Relaxed structures: Fd-3m TiW(100) [bcc (100)] on I4/mcm Ta2Si(211)

4 cells of TiW(100) on 2 of Ta2Si(211), with [01-1] along [11-3]; the film is strained by +1.0% and −2.7% in the plane and +1.3% along its normal. The learned potential PET-MAD placed the film on the substrate, for up to three pairs of terminations. DFT then relaxed up to 6 Å on each side of the interface, with the rest of the substrate held and the rest of the film rigid, and the same atoms of each slab alone.

The interface (20 Si, 40 Ta, 32 Ti and 32 W atoms), relaxed in r2SCAN+rVV10:
124
Lattice="3.792 7.858 0 -6.2642 7.858 0 0 0 38.4" pbc="T T F"
Si -3.125 7.547 7.329
Si 1.903 7.547 7.329
Ta 0.665 3.212 7.847
Ta -0.571 11.07 7.847
Ta -1.921 5.207 8.118
Ta -3.157 13.065 8.118
Ta -5.706 8.028 8.153
Ta -0.678 8.028 8.153
Si -4.427 5.761 8.432
Si 0.601 5.761 8.432
Ta -3.15 9.951 8.469
Ta 1.878 9.951 8.469
Si -0.631 3.927 9.905
Si -1.867 11.785 9.905
Ta -3.115 7.488 10.039
Ta 1.913 7.488 10.039
Ta 0.609 1.686 10.416
Ta -0.627 9.544 10.416
Ta -3.166 4.417 10.488
Ta 1.862 4.417 10.488
Ta -0.657 6.376 10.793
Ta -1.893 14.234 10.793
Si -3.135 9.977 11.061
Si 1.893 9.977 11.061
Si -4.375 8.159 12.261
Si 0.653 8.159 12.261
Ta -0.585 3.931 12.477
Ta -1.821 11.789 12.477
Ta -3.118 5.941 12.848
Ta 1.91 5.941 12.848
Ta -1.854 8.591 12.895
Ta 3.174 8.591 12.895
Ta -4.404 10.586 13.231
Ta 0.63 10.592 13.286
Si -0.623 6.366 13.459
Si -1.854 14.218 13.472
Si -1.861 4.525 14.716
Si -3.092 12.395 14.657
Ta -4.357 8.127 14.914
Ta 0.677 8.155 14.9
Ta 0.659 4.918 15.218
Ta -1.812 10.16 15.24
Ta -0.601 2.191 15.31
Ta -0.586 12.837 15.32
Ta -1.908 7.022 15.711
Ta 3.135 6.961 15.755
Si -4.384 10.566 15.794
Si 0.724 10.589 15.932
Si -0.557 8.807 17.194
Ta -3.079 12.307 17.242
Si -5.597 8.624 17.338
Ta -1.836 4.676 17.414
Ta 0.534 6.334 17.382
Ta -3.017 9.459 17.628
Ta -4.323 6.487 17.714
Ta 1.898 9.066 17.812
Ta 0.514 3.195 17.931
Ta -0.457 11.404 18.09
Si 2.815 6.596 18.473
Si -1.885 7.247 18.472
Ti -1.66 3.119 19.84
Ti 0.454 7.118 19.811
Ti -3.957 8.55 19.825
W -0.945 9.487 19.829
W 1.605 4.518 19.862
Ti -1.872 12.972 19.892
W -0.32 0.443 20.047
W -2.849 5.649 20.074
Ti -2.858 10.82 21.257
W 0.544 2.253 21.517
Ti -0.588 5.018 21.46
W -1.764 7.794 21.514
Ti 1.304 8.977 21.463
W 0.055 11.695 21.525
W 2.44 6.128 21.552
Ti -4.695 6.909 21.607
Ti -0.828 9.84 23.027
W -1.576 3.042 23.096
Ti 1.474 4.061 23.056
Ti -2.664 5.902 23.117
W 0.327 6.965 23.099
Ti 3.358 8.039 23.124
W -3.741 8.935 23.092
W -1.87 12.821 23.1
Ti 0.482 2.084 24.697
W -0.618 4.987 24.694
Ti 2.373 6.001 24.699
W -4.691 6.962 24.713
Ti -1.718 7.917 24.693
W 1.27 8.923 24.692
W -2.807 10.886 24.686
Ti 0.164 11.843 24.697
Ti -1.575 3.029 26.301
W 1.415 4.011 26.303
W -2.665 5.975 26.303
Ti 0.321 6.958 26.301
W 3.311 7.94 26.303
Ti -3.759 8.922 26.301
W -0.769 9.904 26.303
Ti -1.863 12.851 26.301
W 0.467 2.045 27.887
Ti -0.628 4.993 27.924
W 2.363 5.974 27.887
Ti -4.708 6.958 27.924
W -1.717 7.938 27.887
Ti 1.268 8.922 27.924
Ti -2.812 10.887 27.924
W 0.179 11.867 27.887
W -1.572 3.027 29.507
Ti 1.415 4.008 29.527
Ti -2.666 5.972 29.527
W 0.324 6.956 29.507
Ti 3.311 7.937 29.527
W -3.757 8.921 29.507
Ti -0.77 9.901 29.527
W -1.86 12.85 29.507
W -0.622 4.994 30.886
W -4.702 6.958 30.886
W 1.274 8.923 30.886
W -2.806 10.887 30.886
Ti 0.466 2.042 31.137
Ti 2.362 5.971 31.137
Ti -1.718 7.936 31.137
Ti 0.178 11.865 31.137

The strained slab of Fd-3m TiW(100) [bcc (100)] alone (32 Ti and 32 W atoms), relaxed in r2SCAN+rVV10:
64
Lattice="3.792 7.858 0 -6.2642 7.858 0 0 0 25.6" pbc="T T F"
Ti -1.563 3.047 7.207
Ti 0.333 6.976 7.207
Ti -3.747 8.94 7.207
Ti -1.851 12.869 7.207
W 1.427 4.03 7.446
W -2.654 5.994 7.446
W 3.322 7.959 7.446
W -0.758 9.923 7.446
Ti -0.614 5.012 8.742
Ti -4.694 6.976 8.742
Ti 1.282 8.941 8.742
Ti -2.798 10.905 8.742
W 0.478 2.065 8.799
W 2.374 5.994 8.799
W -1.706 7.959 8.799
W 0.19 11.888 8.799
Ti 1.426 4.03 10.344
Ti -2.654 5.994 10.344
Ti 3.322 7.959 10.344
Ti -0.758 9.923 10.344
W -1.562 3.048 10.379
W 0.334 6.977 10.379
W -3.746 8.941 10.379
W -1.85 12.87 10.379
Ti 0.478 2.066 12.006
W -0.614 5.012 12
Ti 2.374 5.995 12.006
W -4.694 6.977 12
Ti -1.706 7.959 12.006
W 1.282 8.941 12
W -2.798 10.906 12
Ti 0.19 11.888 12.006
Ti -1.563 3.048 13.595
W 1.427 4.03 13.597
W -2.654 5.995 13.597
Ti 0.333 6.977 13.595
W 3.323 7.959 13.597
Ti -3.747 8.941 13.595
W -0.758 9.924 13.597
Ti -1.851 12.87 13.595
W 0.478 2.064 15.181
Ti -0.616 5.013 15.218
W 2.374 5.993 15.181
Ti -4.696 6.977 15.218
W -1.706 7.958 15.181
Ti 1.28 8.942 15.218
Ti -2.8 10.906 15.218
W 0.19 11.887 15.181
W -1.561 3.046 16.801
Ti 1.426 4.027 16.821
Ti -2.654 5.991 16.821
W 0.335 6.976 16.801
Ti 3.322 7.956 16.821
W -3.745 8.94 16.801
Ti -0.758 9.92 16.821
W -1.849 12.869 16.801
W -0.61 5.013 18.18
W -4.691 6.977 18.18
W 1.286 8.942 18.18
W -2.795 10.906 18.18
Ti 0.478 2.062 18.431
Ti 2.374 5.991 18.431
Ti -1.706 7.955 18.431
Ti 0.19 11.884 18.431
